Relaxed structures from a DFT study of an N vacancy near the interface of SiO2 on GaN(1-100)

They can include metastable forms and reference structures, such as a clean host or a free molecule. Learned potentials proposed many of the starting structures, and made any amorphous part.

A periodic cell (Ga160H8N159O140Si70, charge +2, net moment 1 μB), relaxed in HSE06:
537
Lattice="12.7344 10.3688 0 -12.7344 10.3688 0 -0.7418 0.9081 25.2844" pbc="T T T"
N -1.838 4.702 0.411
N -1.843 15.074 0.422
Ga -1.861 2.737 0.55
N 4.57 4.839 0.633
Ga -1.804 7.951 0.646
Ga 1.394 8.066 0.598
N -1.883 9.899 0.649
N 10.852 9.89 0.648
N -11.276 10.038 0.604
N 1.464 10.047 0.606
Ga -1.829 13.102 0.594
N 4.577 15.211 0.633
Ga -1.81 18.3 0.642
Ga 1.394 18.406 0.592
Ga 1.405 2.813 0.668
N -5.016 4.616 0.699
N 1.397 4.756 0.66
Ga -4.994 8.024 0.693
Ga 7.735 8.024 0.693
Ga 1.404 13.168 0.686
N -5.025 14.983 0.703
N 1.396 15.123 0.668
Ga -8.175 8.054 0.796
Ga 4.552 8.069 0.801
N -8.117 10.015 0.836
N 4.621 10.019 0.829
Ga -8.12 13.261 0.782
Ga 4.593 13.255 0.803
N -5.039 9.993 0.909
N 7.697 9.993 0.906
Ga -5.001 13.072 0.94
Ga 7.726 13.073 0.934
Ga -0.255 5.457 1.426
Ga -0.22 0.226 1.467
Ga -3.399 5.374 1.535
Ga -0.214 10.618 1.496
Ga -3.397 15.735 1.54
Ga -0.256 15.788 1.461
N -0.221 2.184 1.554
Ga -6.562 5.43 1.647
Ga 6.174 5.437 1.647
Ga 2.969 5.51 1.567
N -3.388 7.318 1.626
N -0.184 7.389 1.589
N -0.224 12.567 1.577
Ga 2.971 15.845 1.587
N -3.394 17.686 1.625
N -0.186 17.748 1.58
N -6.572 7.375 1.686
N 2.918 7.434 1.676
N 6.157 7.376 1.688
Ga -9.753 10.641 1.676
Ga -3.386 10.587 1.72
Ga 9.343 10.583 1.716
Ga 2.987 10.661 1.691
N -3.334 12.531 1.724
N 9.412 12.532 1.723
N -9.77 12.6 1.694
N 2.983 12.612 1.687
N 2.921 17.794 1.665
Ga -6.585 10.639 1.835
Ga 6.146 10.643 1.834
N -6.632 12.581 1.838
N 6.117 12.581 1.834
Ga -0.413 2.902 3.288
N -0.229 4.797 3.338
N -0.23 15.17 3.35
Ga 3.125 2.93 3.429
N -3.379 4.779 3.415
N 2.973 4.826 3.433
Ga -0.201 8.022 3.422
N -0.204 9.98 3.376
Ga -0.223 13.201 3.416
N -3.39 15.149 3.417
N 2.973 15.195 3.435
Ga -0.226 18.33 3.409
N -0.22 20.346 3.365
Ga -3.395 2.832 3.513
Ga -6.566 8.001 3.521
Ga -3.382 7.982 3.461
Ga 2.941 8.04 3.502
Ga 6.159 8.011 3.521
Ga 9.342 7.972 3.46
N -3.381 9.937 3.523
N 9.353 9.937 3.522
N -9.758 9.988 3.495
N 2.965 9.992 3.5
Ga -3.359 13.196 3.518
Ga 2.968 13.232 3.504
N -6.586 15.176 3.494
N 6.159 15.176 3.491
Ga 2.967 18.35 3.49
N -6.586 9.956 3.61
N 6.148 9.958 3.608
Ga -6.556 13.233 3.605
Ga 6.147 13.227 3.606
Ga 1.351 5.441 4.335
Ga -1.795 15.784 4.349
Ga 1.352 15.797 4.341
N -1.758 2.181 4.41
Ga -4.966 5.43 4.392
Ga -1.805 5.447 4.355
Ga 4.568 5.473 4.414
N -8.184 7.392 4.427
N -4.965 7.373 4.419
N -1.773 7.38 4.386
N 1.355 7.376 4.412
N 4.538 7.401 4.425
N 7.76 7.373 4.42
Ga -11.389 10.318 4.373
Ga -1.769 10.601 4.381
Ga 1.353 10.632 4.372
Ga 10.948 10.582 4.387
N -1.772 12.558 4.409
N 1.358 12.588 4.38
N 7.778 12.559 4.45
Ga -4.962 15.799 4.393
Ga 4.555 15.808 4.404
N -1.785 17.742 4.389
N 1.356 17.779 4.412
Ga -8.18 10.608 4.468
Ga -4.958 10.598 4.455
Ga 4.539 10.626 4.459
Ga 7.765 10.597 4.455
N -8.202 12.571 4.468
N -4.958 12.559 4.45
N 4.539 12.581 4.457
Ga -1.801 2.849 6.242
N -4.968 4.79 6.229
N -1.794 4.794 6.194
N 1.366 4.796 6.185
N 4.561 4.803 6.237
Ga -1.779 8.023 6.235
N -11.366 9.978 6.227
N -1.781 9.972 6.221
N 1.369 9.981 6.209
N 10.954 9.967 6.22
Ga -1.792 13.202 6.239
Ga 1.364 13.212 6.221
N -4.973 15.159 6.23
N -1.799 15.16 6.199
N 1.365 15.175 6.191
N 4.564 15.17 6.238
Ga -1.785 18.373 6.238
Ga -8.179 8.013 6.273
Ga -4.971 8.014 6.261
Ga 1.371 8.032 6.25
Ga 4.549 8.034 6.271
Ga 7.757 8.014 6.261
N -8.187 9.971 6.274
N -4.973 9.966 6.274
N 4.546 9.979 6.272
N 7.761 9.967 6.274
Ga -8.163 13.229 6.287
Ga -4.961 13.206 6.277
Ga 4.555 13.215 6.277
Ga 7.766 13.206 6.276
Ga 1.372 18.344 6.278
Ga 1.376 2.909 6.414
N -0.213 2.189 7.143
Ga 2.974 5.459 7.149
N -9.772 12.559 7.145
N 2.951 12.573 7.145
Ga 2.958 15.796 7.145
Ga -3.383 5.43 7.16
Ga -0.235 5.451 7.157
N -6.581 7.381 7.166
N -3.364 7.377 7.154
N -0.197 7.387 7.198
N 2.952 7.394 7.197
N 6.147 7.383 7.165
Ga -9.769 10.597 7.177
Ga -6.574 10.607 7.169
Ga -3.367 10.609 7.161
Ga -0.204 10.613 7.16
Ga 2.947 10.618 7.165
Ga 6.151 10.612 7.166
Ga 9.358 10.605 7.163
N -6.572 12.567 7.162
N -3.376 12.565 7.182
N -0.213 12.569 7.154
N 6.167 12.57 7.162
N 9.367 12.565 7.174
Ga -6.559 15.805 7.16
Ga -3.377 15.792 7.159
Ga -0.221 15.79 7.154
Ga 6.169 15.798 7.156
N -3.37 17.746 7.155
N -0.205 17.751 7.207
N 2.96 17.757 7.205
Ga -0.221 20.962 7.17
Ga -0.233 2.841 9.013
N -3.377 4.785 8.992
N -0.218 4.791 8.981
N 2.954 4.793 8.963
Ga -6.586 8.014 9.012
Ga -3.36 8.019 8.991
Ga 6.144 8.019 9.01
N -9.778 9.971 8.992
N -6.587 9.966 8.982
N -3.378 9.973 8.986
N -0.203 9.969 8.986
N 2.956 9.974 8.987
N 6.146 9.968 8.981
N 9.355 9.973 8.985
Ga -9.759 13.21 9.007
Ga -6.56 13.212 8.999
Ga -3.387 13.204 9.026
Ga -0.222 13.206 8.986
Ga 2.961 13.207 8.974
Ga 6.166 13.211 8.997
Ga 9.34 13.205 9.024
N -6.564 15.163 8.989
N -3.381 15.155 8.995
N -0.22 15.164 8.99
N 2.956 15.166 8.971
N 6.174 15.164 8.99
Ga -3.364 18.383 8.992
N -0.203 20.336 8.989
Ga -0.178 8.024 9.063
Ga 2.956 8.033 9.064
Ga -0.181 18.381 9.07
Ga 2.959 18.389 9.072
N -1.802 2.197 9.936
N 1.37 2.178 9.855
Ga -4.964 5.406 9.941
Ga 4.563 5.444 9.881
Ga 1.371 5.46 9.912
N -4.965 7.359 9.857
N -1.777 7.367 9.947
N 7.764 7.359 9.857
Ga -11.355 10.576 9.946
Ga -8.177 10.587 9.916
Ga -4.992 10.623 9.877
Ga -1.786 10.611 9.912
Ga 1.38 10.584 9.939
Ga 4.551 10.595 9.91
Ga 7.737 10.623 9.876
Ga 10.942 10.603 9.916
N 1.37 12.549 9.86
N -8.162 12.55 9.866
N -4.991 12.58 9.949
N -1.799 12.57 9.939
N 4.567 12.556 9.864
N 7.744 12.58 9.946
Ga -4.963 15.775 9.941
Ga 1.371 15.822 9.913
Ga 4.561 15.808 9.88
Ga -1.807 5.417 9.956
N -8.18 7.391 9.978
N 4.549 7.391 9.975
Ga -1.805 15.781 9.957
N -1.782 17.737 9.951
N 1.401 7.4 10.073
N 1.401 17.77 10.078
Ga 1.376 2.869 11.647
Ga -4.958 8.032 11.647
Ga 7.773 8.033 11.647
Ga 1.377 13.239 11.642
N 1.362 4.83 11.71
N 4.561 4.799 11.674
N -8.201 9.955 11.726
N -5.011 9.977 11.669
N -1.784 9.952 11.72
N 4.533 9.957 11.722
N 7.723 9.977 11.668
N 10.95 9.951 11.723
Ga -8.175 13.212 11.676
Ga 4.555 13.213 11.67
N 1.362 15.202 11.716
N 4.563 15.17 11.676
Ga -1.794 2.848 11.786
N -4.944 4.774 11.793
N -1.826 4.794 11.798
Ga -1.773 8.005 11.776
Ga 4.575 8.024 11.85
N -11.349 9.93 11.758
N 1.386 9.93 11.755
Ga -5.018 13.201 11.819
Ga -1.791 13.217 11.782
Ga 7.713 13.201 11.817
N -4.947 15.143 11.794
N -1.828 15.165 11.802
Ga -1.776 18.37 11.78
Ga -8.156 8.02 11.852
Ga 1.414 8.014 12.024
Ga 1.414 18.378 12.028
N -9.783 12.59 12.511
N 2.951 12.593 12.515
N -0.164 2.144 12.608
N -6.481 7.329 12.604
N 6.25 7.33 12.603
N -3.411 7.419 12.643
Ga -3.406 10.579 12.592
Ga 9.324 10.578 12.593
N -3.395 12.512 12.637
N -0.163 12.514 12.611
N 9.339 12.512 12.636
N -3.414 17.789 12.645
Ga -0.212 5.369 12.75
Ga 2.985 5.409 12.656
Ga -6.596 10.541 12.668
Ga -0.201 10.546 12.693
Ga 6.135 10.543 12.664
Ga -9.772 10.611 12.72
Ga 2.962 10.614 12.717
N -6.64 12.504 12.722
N 6.094 12.505 12.719
Ga -6.587 15.744 12.653
Ga 6.148 15.742 12.654
Ga 2.986 15.777 12.657
Ga -0.203 20.912 12.696
Ga -3.392 5.44 12.815
Ga -0.212 15.736 12.753
Ga -3.392 15.809 12.815
N -0.24 7.32 12.902
N -0.242 17.69 12.906
N 3.101 7.365 13.099
N 3.102 17.736 13.099
H -3.366 12.782 13.621
H 9.367 12.782 13.619
O 2.879 4.438 14.146
Si 0.038 2.758 14.244
O -0.18 4.336 14.242
O -6.637 9.528 14.181
O 6.095 9.53 14.178
O -3.575 9.769 14.182
O 9.16 9.77 14.184
H -9.85 10.272 14.2
H 2.888 10.268 14.196
Si 0.039 13.126 14.245
Si -9.841 13.223 14.159
Si 2.894 13.226 14.16
O -0.184 14.705 14.247
O -6.754 14.769 14.172
O 2.884 14.809 14.151
O 5.989 14.767 14.174
Si -6.359 7.959 14.252
Si 6.373 7.961 14.251
Si -3.516 8.177 14.252
O -0.224 9.608 14.259
Si -6.979 13.201 14.331
Si 5.756 13.2 14.33
Si -3.519 18.546 14.254
O -0.226 19.978 14.263
Si -0.583 8.074 14.513
Si -0.586 18.443 14.516
O -3.269 5.037 14.586
O -3.279 15.411 14.588
O 1.507 2.289 14.771
O -8.464 12.711 14.807
O 1.509 12.662 14.775
O 4.272 12.713 14.809
O -7.522 7.068 14.931
O 5.211 7.069 14.931
Si 3.636 7.478 14.888
O -4.903 7.595 14.881
O 7.828 7.597 14.882
O -2.127 7.753 14.929
Si 3.638 17.848 14.887
O -2.13 18.122 14.93
O -1.085 1.931 15.051
O -1.084 12.296 15.051
O -6.073 12.523 15.444
O 6.661 12.517 15.441
O -9.033 8.913 15.679
O 3.696 8.91 15.681
O 2.853 6.442 15.838
O 0.163 7.383 15.754
O 2.85 16.817 15.838
O 0.16 17.754 15.758
Si -3.38 4.716 16.159
Si -3.384 15.086 16.159
O -4.845 14.513 16.502
O 7.896 14.503 16.495
Si -1.369 2.304 16.596
O -2.349 3.552 16.593
Si -1.374 12.671 16.593
O -2.362 13.912 16.584
Si -5.473 13.083 16.831
Si 7.266 13.075 16.826
O 8.245 11.856 17.145
O -3.141 5.881 17.25
O -4.498 11.863 17.157
O 0.032 2.723 17.264
Si -8.836 9.162 17.287
Si 3.896 9.158 17.289
O 0.021 13.099 17.264
O -3.13 16.246 17.252
Si 0.096 7.581 17.374
O -1.968 11.408 17.397
O 10.773 11.411 17.402
Si 0.095 17.953 17.379
Si 2.784 6.41 17.471
Si 2.785 16.783 17.47
O 0.4 9.154 17.582
O -9.943 10.289 17.642
O 2.791 10.287 17.647
O 0.398 19.528 17.583
O 1.243 6.579 17.925
O 1.245 16.955 17.927
O -9.104 7.706 17.958
O 3.626 7.703 17.96
O -7.452 9.63 18.008
O 5.28 9.625 18.009
O -6.441 13.346 18.078
O 6.306 13.337 18.079
O 3.418 15.466 18.148
O 3.416 5.092 18.151
O -1.255 7.281 18.179
Si -3.374 11.457 18.196
Si 9.362 11.453 18.193
O -1.255 17.653 18.186
Si -11.294 9.986 18.48
Si 1.438 9.985 18.48
Si -2.623 6.548 18.619
Si -2.62 16.914 18.623
Si 0.435 2.503 18.81
O -3.699 10.036 18.805
O 9.037 10.032 18.802
Si 0.434 12.874 18.807
O 1.647 3.461 19.124
O -3.792 7.526 19.142
O -11.92 11.333 19.062
O 0.808 11.333 19.054
O 1.654 13.824 19.111
O -3.795 17.89 19.139
Si 3.102 4.03 19.341
O -3.307 12.611 19.329
O 9.42 12.607 19.327
Si 3.104 14.403 19.337
O -8.581 13.19 19.399
O 4.162 13.201 19.399
Si -6.998 12.941 19.527
Si 5.743 12.939 19.527
Si -7.103 9.861 19.6
Si 5.628 9.857 19.602
O 1.839 9.014 19.683
O 1.846 19.377 19.676
O -0.779 2.933 19.762
Si -4.18 8.915 19.84
Si 8.553 8.911 19.835
O -6.689 11.4 19.838
O 6.038 11.396 19.841
O -0.773 13.308 19.767
O -2.306 5.611 19.928
O -2.305 15.981 19.935
O -5.793 8.998 20.048
O 6.941 8.996 20.046
Si -2.137 2.399 20.425
Si -2.129 12.77 20.427
O -8.419 9.582 20.525
O 4.315 9.572 20.529
O -6.348 13.795 20.749
O 6.399 13.789 20.75
O 3.122 4.695 20.805
Si -9.811 8.794 20.835
Si 2.918 8.791 20.84
O 3.112 15.072 20.8
O 3.314 7.251 20.937
O 3.327 17.626 20.941
O -1.837 11.293 20.977
O 10.888 11.293 20.981
O -4.57 5.339 21.164
O 5.478 5.83 21.234
O -3.313 9.11 21.214
O 9.421 9.105 21.209
O -4.57 15.704 21.166
O 5.477 16.189 21.232
Si -2.971 5.086 21.312
Si -2.97 15.452 21.319
O -2.641 3.508 21.48
Si 3.88 5.896 21.525
O -2.639 13.874 21.483
Si -6.044 15.165 21.542
Si 6.692 15.161 21.541
Si 3.879 16.264 21.526
O -0.68 8.993 21.788
Si -2.024 9.918 21.794
O -0.677 19.363 21.772
Si -2.026 20.28 21.786
O -10.673 9.179 22.139
O 2.061 9.171 22.149
O -2.392 5.765 22.707
O -2.394 16.131 22.713
Si 0.582 9.298 22.79
Si 0.582 19.668 22.777
O 3.492 5.79 23.11
O -12.432 10.883 23.12
O 0.308 10.879 23.131
O 3.492 16.158 23.11
O -6.031 15.062 23.172
O 6.71 15.06 23.171
O -2.22 10.417 23.317
O 10.524 10.4 23.315
O 8.214 11.039 23.834
O -4.528 11.061 23.837
O -7.315 11.068 23.902
O 5.43 11.081 23.896
O -10.112 11.245 23.86
O 2.629 11.276 23.854
O -4.462 6.626 23.965
O -4.463 16.99 23.971
Si -2.858 6.474 24.09
O -7.102 6.83 24.148
Si -2.857 16.832 24.101
O 0.555 18.811 24.145
Si -5.832 5.866 24.249
O 5.631 6.831 24.152
O 0.557 8.437 24.157
Si -2.99 11.411 24.284
Si 9.748 11.39 24.277
Si -11.641 11.657 24.256
Si 1.095 11.669 24.261
Si -5.834 16.233 24.252
O -2.621 2.582 24.358
O 0.797 2.852 24.376
Si 4.04 6.627 24.361
O -2.274 7.916 24.387
O -2.648 12.972 24.372
O 0.787 13.229 24.372
Si 4.041 16.991 24.363
O -2.28 18.282 24.379
O -9.261 8.098 24.524
O 3.466 8.095 24.535
H -5.691 8.746 24.463
H 7.034 8.745 24.463
Si -5.882 11.544 24.549
Si 6.864 11.543 24.545
Si -8.711 11.663 24.503
Si 4.032 11.681 24.502
O -8.695 13.257 24.545
O 4.091 13.271 24.552
O -5.826 13.116 24.669
O 6.98 13.113 24.663
H 0.693 5.998 24.978
H 0.686 16.361 24.985
